Relaxed point defects in Ba3SrTi4O12 (I4mm)

Each is one defect in a periodic cell, named by the atoms that it adds and removes. Nearby atoms may have rearranged, and its site needn't be the most stable one. Unless it was free, the lattice is the bulk crystal's, which may come from another functional.

Mg in place of one Ti atom (Ba12MgO48Sr4Ti15, charge -2), loosely relaxed in r2SCAN:
80
Lattice="-7.9115 7.9115 0 7.9115 7.9115 0 0 7.9115 -8.1232" pbc="T T T"
Sr 3.918 11.853 -8.058
Sr 3.898 19.743 -8.079
O -0.082 9.873 -6.153
O -1.996 11.88 -6.194
O 2.011 11.957 -6.188
O -3.929 13.82 -6.185
O 3.987 13.839 -6.184
O 0.007 13.867 -6.17
O -5.946 15.741 -6.157
O -1.952 15.816 -6.181
O 1.98 15.83 -6.184
O 5.942 15.811 -6.177
O -3.869 17.828 -6.185
O 0.012 17.79 -6.18
O 3.954 17.82 -6.193
O -1.973 19.79 -6.193
O 2.007 19.771 -6.196
O 0.004 21.754 -6.17
Mg 1.982 9.89 -6.123
Ti 1.94 13.817 -6.058
Ti -5.974 13.891 -6.052
Ti -2.016 17.797 -6.054
Ti 1.968 17.797 -6.104
Ti -1.94 9.88 -6.048
Ti -2.007 13.845 -6.049
Ti 5.907 13.846 -6.048
O -1.951 9.858 -4.169
O -5.95 13.857 -4.168
O -1.939 13.877 -4.189
O 1.956 13.879 -4.174
O 5.971 13.874 -4.186
O -1.932 17.766 -4.175
O 1.956 17.774 -4.192
Sr 0.012 7.943 -4.062
Ba 3.924 7.934 -4.106
Ba 3.93 11.842 -4.108
Ba -3.967 11.857 -4.104
Ba 0.004 11.851 -4.106
Sr -0.004 15.835 -4.056
Ba 3.935 15.833 -4.096
Ba -0.005 19.769 -4.099
O 1.944 9.861 -4.009
O 0.025 5.945 -2.125
O -1.938 7.907 -2.137
O 1.977 7.889 -2.106
O -3.93 9.897 -2.117
O 0.002 9.871 -2.102
Ti 1.936 9.882 -2.1
O 3.994 9.901 -2.093
O -5.906 11.868 -2.123
O -1.962 11.869 -2.129
O 2.005 11.885 -2.098
O 5.949 11.868 -2.127
O -3.927 13.837 -2.119
O 3.984 13.837 -2.117
O 0.026 13.866 -2.129
O -1.935 15.82 -2.139
O 1.979 15.821 -2.129
O 0.021 17.781 -2.124
Ti -2.026 5.927 -1.992
Ti 1.936 5.928 -2.005
Ti -5.965 9.892 -2.01
Ti -2.018 9.896 -2
Ti 5.892 9.895 -2
Ti -2.026 13.84 -1.994
Ti 1.936 13.838 -2.001
O -5.897 9.927 -0.169
O -1.995 5.909 -0.133
O 2.018 5.899 -0.138
O -1.999 9.915 -0.137
O 2.009 9.918 -0.108
O 5.92 9.913 -0.135
O -1.991 13.823 -0.135
O 2.014 13.819 -0.133
Ba -0.004 3.949 -0.005
Ba -7.908 7.919 -0.013
Ba -3.982 7.923 -0.002
Ba 0.002 7.921 -0.027
Ba 3.93 7.923 -0.023
Ba 0.001 11.856 -0.02

Mg in place of one Ti atom (Ba12MgO48Sr4Ti15), loosely relaxed in r2SCAN:
80
Lattice="-7.9115 7.9115 0 7.9115 7.9115 0 0 7.9115 -8.1232" pbc="T T T"
Sr -3.958 11.894 -8.068
Ba -0.024 19.805 -8.122
Mg 2.148 9.898 -6.378
O 2.086 11.985 -6.274
O -5.812 15.683 -6.301
O -1.9 7.951 -6.156
O -3.906 9.914 -6.157
O -1.899 11.816 -6.175
O -3.884 13.749 -6.2
O 0.023 13.87 -6.166
O 4.016 13.884 -6.192
O -1.947 15.806 -6.175
O 2.005 15.865 -6.18
O -3.835 17.828 -6.165
O 0.03 17.789 -6.173
O 2.028 19.735 -6.188
O -1.964 19.802 -6.189
O 0.023 21.768 -6.168
Ti 1.946 13.819 -6.064
Ti 5.91 13.848 -6.056
Ti -5.967 13.886 -6.063
Ti -2.093 9.891 -5.983
Ti -1.998 13.865 -6.05
Ti -2.005 17.803 -6.049
Ti 1.903 17.797 -6.019
O 0.257 9.783 -5.778
O 1.292 9.756 -4.624
O -5.941 13.881 -4.175
O -1.96 13.899 -4.18
O 1.969 13.87 -4.18
O 5.956 13.855 -4.182
O -1.923 17.771 -4.177
O 1.962 17.776 -4.156
Ba 3.904 7.933 -4.121
O -1.98 9.872 -4.138
Ba -3.98 11.899 -4.074
Ba -0.039 11.915 -4.076
Ba 3.929 11.866 -4.122
Ba 3.93 15.8 -4.069
Ba -0.007 19.788 -4.094
Sr -0.093 7.834 -4.01
Sr -0.026 15.82 -4.038
O 1.953 7.976 -2.191
O 3.949 9.895 -2.152
O 1.992 11.811 -2.195
O 0.02 5.944 -2.121
O -1.942 7.899 -2.124
O -3.934 9.9 -2.112
O 0.015 9.893 -2.05
O -5.905 11.893 -2.117
O -1.988 11.889 -2.096
O 5.944 11.855 -2.118
O 3.981 13.809 -2.115
O -3.935 13.872 -2.108
O 0.021 13.875 -2.114
O -1.939 15.834 -2.136
O 1.977 15.803 -2.127
O 0.019 17.783 -2.137
Ti -2.026 5.91 -1.99
Ti 1.943 5.943 -2.019
Ti -5.96 9.897 -2.036
Ti -2.018 9.904 -1.983
Ti 5.908 9.896 -1.996
Ti 1.944 13.841 -2.018
Ti -2.026 13.867 -1.99
Ti 1.916 9.903 -1.862
O 2.015 5.97 -0.163
O -5.902 9.922 -0.206
O 2.034 13.741 -0.169
O -1.985 5.885 -0.125
Ba -3.938 7.888 -0.056
O -1.998 9.917 -0.122
O 2.039 9.933 -0.076
O 5.974 9.909 -0.105
O -1.989 13.848 -0.122
Ba 0.02 3.965 -0.008
Sr 3.962 3.997 -0.007
Ba -7.889 7.911 -0.003
Ba -0.023 7.893 -0.01
Ba 3.964 7.916 -0.017

Mg in place of one Ti atom (Ba12MgO48Sr4Ti15, charge +2), loosely relaxed in r2SCAN:
80
Lattice="-7.9115 7.9115 0 7.9115 7.9115 0 0 7.9115 -8.1232" pbc="T T T"
Sr -3.95 11.898 -8.078
Mg 2.147 9.903 -6.403
O -5.841 15.708 -6.279
O -1.914 7.925 -6.153
O -1.93 11.844 -6.176
O 2.075 11.97 -6.243
O -3.897 13.772 -6.19
O 0.025 13.868 -6.158
O 4.007 13.868 -6.188
O -1.937 15.812 -6.171
O 2.004 15.854 -6.164
O 0.035 17.789 -6.159
O 3.994 17.821 -6.156
O 2.032 19.745 -6.178
O -1.963 19.789 -6.188
O 0.018 21.759 -6.164
Ti 5.923 13.845 -6.05
Ti -5.958 13.887 -6.051
O -3.844 17.822 -6.137
Ti -2.073 9.887 -6.003
O 0.131 9.864 -6.005
Ti 1.961 13.823 -6.046
Ti -1.99 13.864 -6.045
Ti -1.999 17.804 -6.028
Ti 1.924 17.799 -6.007
O 0.998 9.737 -4.828
O -1.934 9.865 -4.172
O 5.955 13.844 -4.182
O -5.942 13.883 -4.178
O -1.955 13.903 -4.179
O 1.976 13.87 -4.173
O -1.919 17.771 -4.166
Ba -3.962 11.894 -4.074
Ba 3.956 11.875 -4.104
Ba -0.048 11.95 -4.052
Ba -3.978 15.832 -4.107
Ba 3.947 15.803 -4.067
O 1.969 17.777 -4.149
Ba -0.001 19.782 -4.078
Sr -0.123 7.772 -3.962
Sr -0.015 15.824 -4.031
O 1.957 7.987 -2.208
O 1.999 11.808 -2.186
O 0.02 5.946 -2.112
O -1.939 7.899 -2.119
O -3.92 9.899 -2.133
O 0.035 9.891 -2.082
O 3.944 9.896 -2.135
O -5.899 11.897 -2.123
O -1.983 11.886 -2.096
O 5.939 11.855 -2.101
O 3.982 13.811 -2.1
O -3.934 13.869 -2.103
O 0.023 13.876 -2.107
O -1.943 15.835 -2.125
O 1.982 15.805 -2.127
O 0.018 17.782 -2.123
Ti -2.019 5.903 -1.967
Ti 1.96 5.933 -2.007
Ti -5.937 9.894 -2.043
Ti -1.999 9.902 -1.975
Ti 5.933 9.893 -1.981
Ti 1.959 13.846 -2.006
Ti -2.013 13.864 -1.979
Ti 1.952 9.905 -1.827
O 2.019 5.968 -0.16
O -5.868 9.931 -0.223
O 2.034 13.752 -0.16
O -1.983 5.89 -0.113
O -1.99 9.917 -0.129
O 5.974 9.908 -0.097
O -1.989 13.838 -0.119
Ba 0.029 3.97 -0.023
Sr 3.97 3.994 -0.018
Ba -3.934 7.895 -0.049
Ba -0.016 7.894 -0.009
Ba 3.971 7.909 -0.014
O 2.038 9.927 -0.049
Ba -0.018 11.892 -0.004
Ba 0.023 15.812 -0.024

Mg in place of one Ti atom (Ba12MgO48Sr4Ti15, charge +1, atomic moments summing to 0.9 μB), loosely relaxed in r2SCAN:
80
Lattice="-7.9115 7.9115 0 7.9115 7.9115 0 0 7.9115 -8.1232" pbc="T T T"
Sr -3.954 11.902 -8.079
Mg 2.158 9.905 -6.41
O -5.839 15.713 -6.277
O -1.901 7.932 -6.156
O -1.914 11.838 -6.179
O 2.073 11.967 -6.241
O -3.888 13.767 -6.193
O 0.029 13.866 -6.162
O 4.014 13.872 -6.191
O -1.934 15.81 -6.176
O 2.009 15.855 -6.172
O 0.036 17.789 -6.166
O 3.998 17.822 -6.161
O 2.034 19.743 -6.182
O -1.958 19.792 -6.191
O 0.023 21.762 -6.165
Ti 1.96 13.823 -6.053
Ti 5.924 13.842 -6.058
Ti -5.961 13.892 -6.054
Ti -1.988 13.872 -6.053
O -3.84 17.822 -6.13
Ti -2.082 9.887 -6.009
O 0.14 9.867 -6.017
Ti -1.999 17.806 -6.035
Ti 1.918 17.799 -6.015
O 0.992 9.734 -4.844
O -1.926 9.865 -4.176
O 5.96 13.846 -4.183
O -5.939 13.884 -4.178
O -1.95 13.902 -4.18
O 1.978 13.872 -4.177
O -1.911 17.77 -4.168
O 1.972 17.774 -4.154
Ba -3.965 11.894 -4.075
Ba 3.96 11.879 -4.104
Ba -3.971 15.832 -4.106
Ba 3.945 15.805 -4.068
Ba 0.003 19.778 -4.084
Ba -0.049 11.96 -4.041
Sr -0.014 15.83 -4.03
Sr -0.125 7.762 -3.939
O 1.96 7.987 -2.218
O 2.002 11.806 -2.202
O 0.027 5.943 -2.115
O -1.936 7.895 -2.121
O -3.913 9.898 -2.138
O 0.038 9.889 -2.084
O 3.956 9.895 -2.14
O -5.892 11.898 -2.127
O -1.978 11.888 -2.099
O 5.949 11.854 -2.106
O 3.987 13.809 -2.104
O -3.928 13.871 -2.107
O 0.03 13.877 -2.111
O -1.932 15.834 -2.128
O 1.988 15.802 -2.13
O 0.031 17.782 -2.127
Ti -2.024 5.904 -1.972
Ti 1.959 5.933 -2.014
Ti -5.942 9.897 -2.049
Ti -2.003 9.905 -1.98
Ti 5.921 9.895 -1.987
Ti 1.958 13.849 -2.012
Ti -2.018 13.866 -1.983
Ti 1.943 9.906 -1.837
O 2.023 5.968 -0.162
O -5.862 9.932 -0.223
O 2.038 13.752 -0.162
O -1.982 5.888 -0.113
Ba -3.93 7.893 -0.051
O -1.991 9.919 -0.128
O 2.042 9.929 -0.057
O 5.977 9.908 -0.098
O -1.983 13.84 -0.118
Ba 0.028 3.976 -0.034
Sr 3.971 3.997 -0.022
Ba -0.017 7.897 -0.009
Ba 3.973 7.908 -0.019
Ba -0.015 11.89 -0.005
Ba 0.022 15.808 -0.034
